Relaxed surfaces of Ti3Cu2O (P4132)

Miller indices refer to the conventional cell with roughly a = 6.7 Å. A slab's termination, or an adsorbate's site, needn't be the most stable one. Unless it was free, the lattice is the bulk crystal's, which may come from another functional.

A (110) slab (32 Cu, 16 O and 48 Ti atoms, net moment 0.9 μB), relaxed in r2SCAN:
96
Lattice="6.6971 0 0 0 9.4827 0 0 0 32.9194" pbc="T T F"
Ti 3.539 0.213 7.458
Ti 1.481 2.141 7.452
Cu 2.212 4.685 7.628
Cu 2.805 7.157 7.634
Cu 3.86 2.906 8.206
Cu 1.158 8.937 8.203
O 5.857 5.93 8.365
Ti 6.33 3.965 8.654
Ti 5.4 7.884 8.663
Ti 5.857 1.18 8.895
Ti 4.096 5.509 9.183
Ti 0.925 6.326 9.195
O 0.817 2.384 9.38
O 4.198 9.457 9.378
Ti 2.509 1.178 9.755
Ti 1.929 3.943 10.19
Ti 3.093 7.895 10.196
Cu 4.544 3.058 10.544
O 2.513 5.915 10.517
Cu 0.481 8.783 10.546
Cu 6.221 4.744 11.228
Cu 5.503 7.098 11.228
Ti 4.728 0.392 11.329
Ti 0.293 1.953 11.335
Ti 3.669 5.137 12.07
Ti 1.357 6.709 12.077
Cu 2.874 2.364 12.231
Cu 2.153 9.474 12.233
O 5.857 1.176 12.912
Cu 1.206 4.06 12.907
Cu 3.82 7.78 12.909
Ti 5.32 3.165 13.281
Ti 6.403 8.67 13.28
Ti 5.863 5.916 13.684
Ti 4.185 0.762 14.1
Ti 0.839 1.596 14.084
O 4.175 4.734 14.07
O 0.844 7.103 14.078
Ti 2.51 5.916 14.498
Ti 3.055 3.166 14.897
Ti 1.973 8.673 14.888
O 2.508 1.177 15.284
Cu 0.474 4.06 15.271
Cu 4.549 7.776 15.272
Cu 5.499 2.362 15.949
Cu 6.224 9.476 15.948
Ti 4.726 5.107 16.072
Ti 0.294 6.732 16.078
Ti 3.642 0.364 16.842
Ti 1.377 1.989 16.848
Cu 2.15 4.734 16.971
Cu 2.875 7.102 16.971
Cu 3.823 3.036 17.649
O 5.857 5.919 17.636
Cu 1.2 8.803 17.647
Ti 6.403 3.929 18.023
Ti 5.322 7.906 18.032
Ti 5.859 1.179 18.421
O 0.827 2.361 18.85
Ti 4.188 5.5 18.835
Ti 0.836 6.334 18.819
O 4.193 9.475 18.841
Ti 2.514 1.18 19.235
Ti 1.971 3.931 19.638
Ti 3.054 7.909 19.639
Cu 4.555 3.036 20.012
O 2.508 5.92 20.008
Cu 0.472 8.798 20.01
Cu 6.223 4.732 20.688
Cu 5.501 7.105 20.687
Ti 4.706 0.387 20.842
Ti 0.32 1.959 20.849
Ti 3.642 5.143 21.585
Ti 1.379 6.704 21.59
Cu 2.872 2.352 21.691
Cu 2.154 9.481 21.691
O 5.862 1.18 22.402
Cu 1.196 4.038 22.375
Cu 3.829 7.796 22.373
Ti 5.277 3.152 22.729
Ti 6.441 8.684 22.723
Ti 5.857 5.917 23.164
O 4.165 4.712 23.539
O 0.849 7.122 23.542
Ti 4.274 0.769 23.724
Ti 0.747 1.587 23.736
Ti 2.508 5.915 24.024
Ti 2.981 3.131 24.266
Ti 2.051 8.694 24.256
O 2.509 1.166 24.554
Cu 0.511 4.19 24.714
Cu 4.507 7.641 24.716
Cu 5.561 2.411 25.291
Cu 6.154 9.421 25.286
Ti 4.83 4.954 25.467
Ti 0.19 6.883 25.462

A (110) slab (16 Cu, 8 O and 24 Ti atoms), relaxed in RPBE with the first 32 atoms held:
48
Lattice="6.8 0 0 0 9.6169 0 0 0 24.3166" pbc="T T F"
O 2.55 1.202 6.229
Ti 3.164 3.213 6.754
Ti 1.936 8.808 6.754
Ti 2.55 6.011 7.035
Ti 4.277 0.863 7.241
Ti 0.823 1.541 7.241
O 4.353 4.81 7.218
O 0.747 7.212 7.218
Ti 5.95 6.011 7.731
Ti 5.389 3.191 8.179
Ti 6.511 8.831 8.179
Cu 1.165 4.105 8.366
Cu 3.935 7.916 8.366
O 5.95 1.202 8.484
Cu 2.176 0 9.178
Cu 2.924 2.404 9.178
Ti 3.69 5.205 9.31
Ti 1.41 6.816 9.31
Ti 4.81 0.396 10.102
Ti 0.29 2.008 10.102
Cu 6.324 4.809 10.234
Cu 5.576 7.213 10.234
Cu 4.624 3.078 10.908
O 2.55 6.011 10.908
Cu 0.476 8.943 10.908
Ti 1.99 4.002 11.304
Ti 3.11 8.019 11.304
Ti 2.55 1.202 11.7
O 4.25 0 12.11
O 0.85 2.404 12.11
Ti 4.25 5.6 12.11
Ti 0.85 6.421 12.11
Ti 5.95 1.202 12.551
Ti 6.49 3.987 12.894
Ti 5.41 8.034 12.894
Cu 3.848 3.07 13.317
O 5.95 6.011 13.31
Cu 1.252 8.951 13.317
Cu 2.16 4.816 13.964
Cu 2.94 7.205 13.964
Ti 3.624 0.208 14.091
Ti 1.476 2.197 14.091
Ti 4.642 5.294 14.767
Ti 0.458 6.728 14.767
Cu 6.353 0.031 14.919
Cu 5.547 2.373 14.919
Cu 0.273 4.222 15.544
Cu 4.827 7.8 15.544

A (110) slab with N added as an adsorbate (16 Cu, 1 N, 8 O and 24 Ti atoms), relaxed in RPBE with the first 30 atoms held:
49
Lattice="6.8 0 0 0 9.6169 0 0 0 24.3166" pbc="T T F"
Cu 0.273 4.22 6.275
Cu 4.827 7.801 6.275
Cu 6.351 0.032 6.909
Cu 5.549 2.372 6.909
Ti 4.641 5.293 7.05
Ti 0.459 6.728 7.05
Ti 3.626 0.209 7.727
Ti 1.474 2.195 7.727
Cu 2.16 4.816 7.854
Cu 2.94 7.205 7.854
Cu 3.846 3.07 8.504
O 5.95 6.011 8.506
Cu 1.254 8.951 8.504
Ti 6.489 3.987 8.925
Ti 5.411 8.034 8.925
Ti 5.95 1.202 9.296
O 4.25 0 9.707
O 0.85 2.404 9.707
Ti 4.25 5.6 9.707
Ti 0.85 6.421 9.707
Ti 2.55 1.202 10.117
Ti 1.99 4.002 10.513
Ti 3.11 8.019 10.513
Cu 4.624 3.078 10.908
O 2.55 6.011 10.908
Cu 0.476 8.943 10.908
Cu 6.324 4.809 11.583
Cu 5.576 7.213 11.583
Ti 4.81 0.396 11.715
Ti 0.29 2.008 11.715
Ti 3.712 5.213 12.508
Ti 1.383 6.765 12.477
Cu 2.879 2.413 12.575
Cu 2.21 9.588 12.629
O 5.986 1.215 13.263
Cu 1.175 4.105 13.463
Cu 3.939 7.946 13.494
Ti 5.379 3.177 13.626
Ti 6.543 8.783 13.587
Ti 5.949 5.986 14.098
O 0.804 7.126 14.547
Ti 0.76 1.618 14.637
O 4.324 4.804 14.603
Ti 4.694 0.694 14.827
Ti 2.578 6.071 14.77
Ti 3.223 3.108 15.009
Ti 1.775 8.982 15.211
N 6.653 0.088 15.446
O 2.687 1.215 15.539

A (110) slab with N added as an adsorbate (16 Cu, 1 N, 8 O and 24 Ti atoms), relaxed in RPBE with the first 32 atoms held:
49
Lattice="6.8 0 0 0 9.6169 0 0 0 24.3166" pbc="T T F"
O 2.55 1.202 6.229
Ti 3.164 3.213 6.754
Ti 1.936 8.808 6.754
Ti 2.55 6.011 7.035
Ti 4.277 0.863 7.241
Ti 0.823 1.541 7.241
O 4.353 4.81 7.218
O 0.747 7.212 7.218
Ti 5.95 6.011 7.731
Ti 5.389 3.191 8.179
Ti 6.511 8.831 8.179
Cu 1.165 4.105 8.366
Cu 3.935 7.916 8.366
O 5.95 1.202 8.484
Cu 2.176 0 9.178
Cu 2.924 2.404 9.178
Ti 3.69 5.205 9.31
Ti 1.41 6.816 9.31
Ti 4.81 0.396 10.102
Ti 0.29 2.008 10.102
Cu 6.324 4.809 10.234
Cu 5.576 7.213 10.234
Cu 4.624 3.078 10.908
O 2.55 6.011 10.908
Cu 0.476 8.943 10.908
Ti 1.99 4.002 11.304
Ti 3.11 8.019 11.304
Ti 2.55 1.202 11.7
O 4.25 0 12.11
O 0.85 2.404 12.11
Ti 4.25 5.6 12.11
Ti 0.85 6.421 12.11
Ti 5.95 1.202 12.536
Ti 6.478 3.972 12.876
Ti 5.422 8.049 12.876
Cu 3.839 3.06 13.311
Cu 1.262 8.962 13.311
O 5.95 6.011 13.356
Cu 2.137 4.821 13.977
Cu 2.964 7.201 13.977
Ti 3.653 0.165 14.107
Ti 1.447 2.24 14.107
Cu 6.335 0.029 14.894
Cu 5.566 2.376 14.894
Ti 4.707 5.327 14.884
Ti 0.395 6.695 14.884
Cu 0.308 4.185 15.619
Cu 4.794 7.837 15.619
N 5.952 6.01 16.122

A (110) slab (16 Cu, 8 O and 24 Ti atoms), relaxed in RPBE with the first 30 atoms held:
48
Lattice="6.8 0 0 0 9.6169 0 0 0 24.3166" pbc="T T F"
Cu 0.273 4.22 6.275
Cu 4.827 7.801 6.275
Cu 6.351 0.032 6.909
Cu 5.549 2.372 6.909
Ti 4.641 5.293 7.05
Ti 0.459 6.728 7.05
Ti 3.626 0.209 7.727
Ti 1.474 2.195 7.727
Cu 2.16 4.816 7.854
Cu 2.94 7.205 7.854
Cu 3.846 3.07 8.504
O 5.95 6.011 8.506
Cu 1.254 8.951 8.504
Ti 6.489 3.987 8.925
Ti 5.411 8.034 8.925
Ti 5.95 1.202 9.296
O 4.25 0 9.707
O 0.85 2.404 9.707
Ti 4.25 5.6 9.707
Ti 0.85 6.421 9.707
Ti 2.55 1.202 10.117
Ti 1.99 4.002 10.513
Ti 3.11 8.019 10.513
Cu 4.624 3.078 10.908
O 2.55 6.011 10.908
Cu 0.476 8.943 10.908
Cu 6.324 4.809 11.583
Cu 5.576 7.213 11.583
Ti 4.81 0.396 11.715
Ti 0.29 2.008 11.715
Ti 3.703 5.194 12.5
Ti 1.397 6.83 12.5
Cu 2.879 2.414 12.596
Cu 2.222 9.608 12.595
O 5.951 1.2 13.322
Cu 1.159 4.115 13.449
Cu 3.941 7.909 13.448
Ti 5.386 3.187 13.635
Ti 6.512 8.83 13.639
Ti 5.952 6.007 14.089
Ti 4.282 0.86 14.566
Ti 0.816 1.54 14.566
O 4.351 4.807 14.595
O 0.749 7.213 14.596
Ti 2.552 6.016 14.771
Ti 3.156 3.21 15.033
Ti 1.938 8.814 15.038
O 2.55 1.204 15.563

A (110) slab with O added as an adsorbate (16 Cu, 9 O and 24 Ti atoms), relaxed in RPBE with the first 25 atoms held:
49
Lattice="6.8 0 0 0 9.6169 0 0 0 24.3166" pbc="T T F"
O 2.55 1.202 6.229
Ti 3.164 3.213 6.754
Ti 1.936 8.808 6.754
Ti 2.55 6.011 7.035
Ti 4.277 0.863 7.241
Ti 0.823 1.541 7.241
O 4.353 4.81 7.218
O 0.747 7.212 7.218
Ti 5.95 6.011 7.731
Ti 5.389 3.191 8.179
Ti 6.511 8.831 8.179
Cu 1.165 4.105 8.366
Cu 3.935 7.916 8.366
O 5.95 1.202 8.484
Cu 2.176 0 9.178
Cu 2.924 2.404 9.178
Ti 3.69 5.205 9.31
Ti 1.41 6.816 9.31
Ti 4.81 0.396 10.102
Ti 0.29 2.008 10.102
Cu 6.324 4.809 10.234
Cu 5.576 7.213 10.234
Cu 4.624 3.078 10.908
O 2.55 6.011 10.908
Cu 0.476 8.943 10.908
Ti 1.998 3.992 11.354
Ti 3.102 8.029 11.354
Ti 2.549 1.202 11.79
Ti 4.31 5.61 12.049
Ti 0.791 6.41 12.049
O 4.248 0.007 12.157
O 0.851 2.398 12.157
Ti 5.949 1.203 12.567
Ti 6.477 3.986 12.895
Ti 5.422 8.034 12.895
Cu 3.873 3.139 13.257
O 5.95 6.01 13.294
Cu 1.226 8.881 13.257
Cu 2.146 4.834 13.945
Cu 2.954 7.186 13.944
Ti 3.562 0.253 14.239
Ti 1.537 2.148 14.239
Ti 4.635 5.314 14.732
Ti 0.465 6.704 14.732
Cu 6.331 0.016 14.883
Cu 5.569 2.388 14.883
O 2.55 1.201 15.442
Cu 0.247 4.24 15.526
Cu 4.854 7.779 15.526

A (110) slab with O added as an adsorbate (16 Cu, 9 O and 24 Ti atoms), relaxed in RPBE with the first 26 atoms held:
49
Lattice="6.8 0 0 0 9.6169 0 0 0 24.3166" pbc="T T F"
Cu 0.273 4.22 6.275
Cu 4.827 7.801 6.275
Cu 6.351 0.032 6.909
Cu 5.549 2.372 6.909
Ti 4.641 5.293 7.05
Ti 0.459 6.728 7.05
Ti 3.626 0.209 7.727
Ti 1.474 2.195 7.727
Cu 2.16 4.816 7.854
Cu 2.94 7.205 7.854
Cu 3.846 3.07 8.504
O 5.95 6.011 8.506
Cu 1.254 8.951 8.504
Ti 6.489 3.987 8.925
Ti 5.411 8.034 8.925
Ti 5.95 1.202 9.296
O 4.25 0 9.707
O 0.85 2.404 9.707
Ti 4.25 5.6 9.707
Ti 0.85 6.421 9.707
Ti 2.55 1.202 10.117
Ti 1.99 4.002 10.513
Ti 3.11 8.019 10.513
Cu 4.624 3.078 10.908
O 2.55 6.011 10.908
Cu 0.476 8.943 10.908
Cu 6.362 4.819 11.627
Cu 5.551 7.207 11.634
Ti 4.811 0.378 11.682
Ti 0.313 2.004 11.728
Ti 3.697 5.219 12.499
Ti 1.393 6.824 12.507
Cu 2.896 2.423 12.593
Cu 2.222 9.607 12.583
O 5.909 1.213 13.27
Cu 1.173 4.069 13.507
Cu 3.92 7.919 13.49
Ti 5.374 3.24 13.599
Ti 6.505 8.852 13.635
Ti 5.95 6.031 14.1
Ti 4.302 0.824 14.569
O 4.32 4.866 14.58
O 0.766 7.213 14.602
Ti 0.486 1.662 14.807
Ti 2.536 5.958 14.785
Ti 1.885 8.879 15.017
Ti 3.233 3.103 15.087
O 2.408 1.19 15.522
O 5.253 2.313 15.463

A (110) slab with H added as an adsorbate (16 Cu, 1 H, 8 O and 24 Ti atoms), relaxed in RPBE with the first 30 atoms held:
49
Lattice="6.8 0 0 0 9.6169 0 0 0 24.3166" pbc="T T F"
Cu 0.273 4.22 6.275
Cu 4.827 7.801 6.275
Cu 6.351 0.032 6.909
Cu 5.549 2.372 6.909
Ti 4.641 5.293 7.05
Ti 0.459 6.728 7.05
Ti 3.626 0.209 7.727
Ti 1.474 2.195 7.727
Cu 2.16 4.816 7.854
Cu 2.94 7.205 7.854
Cu 3.846 3.07 8.504
O 5.95 6.011 8.506
Cu 1.254 8.951 8.504
Ti 6.489 3.987 8.925
Ti 5.411 8.034 8.925
Ti 5.95 1.202 9.296
O 4.25 0 9.707
O 0.85 2.404 9.707
Ti 4.25 5.6 9.707
Ti 0.85 6.421 9.707
Ti 2.55 1.202 10.117
Ti 1.99 4.002 10.513
Ti 3.11 8.019 10.513
Cu 4.624 3.078 10.908
O 2.55 6.011 10.908
Cu 0.476 8.943 10.908
Cu 6.324 4.809 11.583
Cu 5.576 7.213 11.583
Ti 4.81 0.396 11.715
Ti 0.29 2.008 11.715
Ti 3.694 5.198 12.496
Ti 1.388 6.839 12.494
Cu 2.875 2.418 12.597
Cu 2.222 9.607 12.599
O 5.953 1.18 13.325
Cu 1.158 4.115 13.464
Cu 3.937 7.905 13.452
Ti 5.374 3.17 13.614
Ti 6.492 8.802 13.683
Ti 5.961 5.983 14.078
Ti 4.224 0.861 14.518
Ti 0.843 1.554 14.511
O 4.353 4.803 14.584
O 0.769 7.184 14.594
Ti 2.555 6.038 14.776
Ti 3.154 3.238 15.066
Ti 1.94 8.845 15.063
H 0.119 9.612 15.428
O 2.569 1.254 15.576
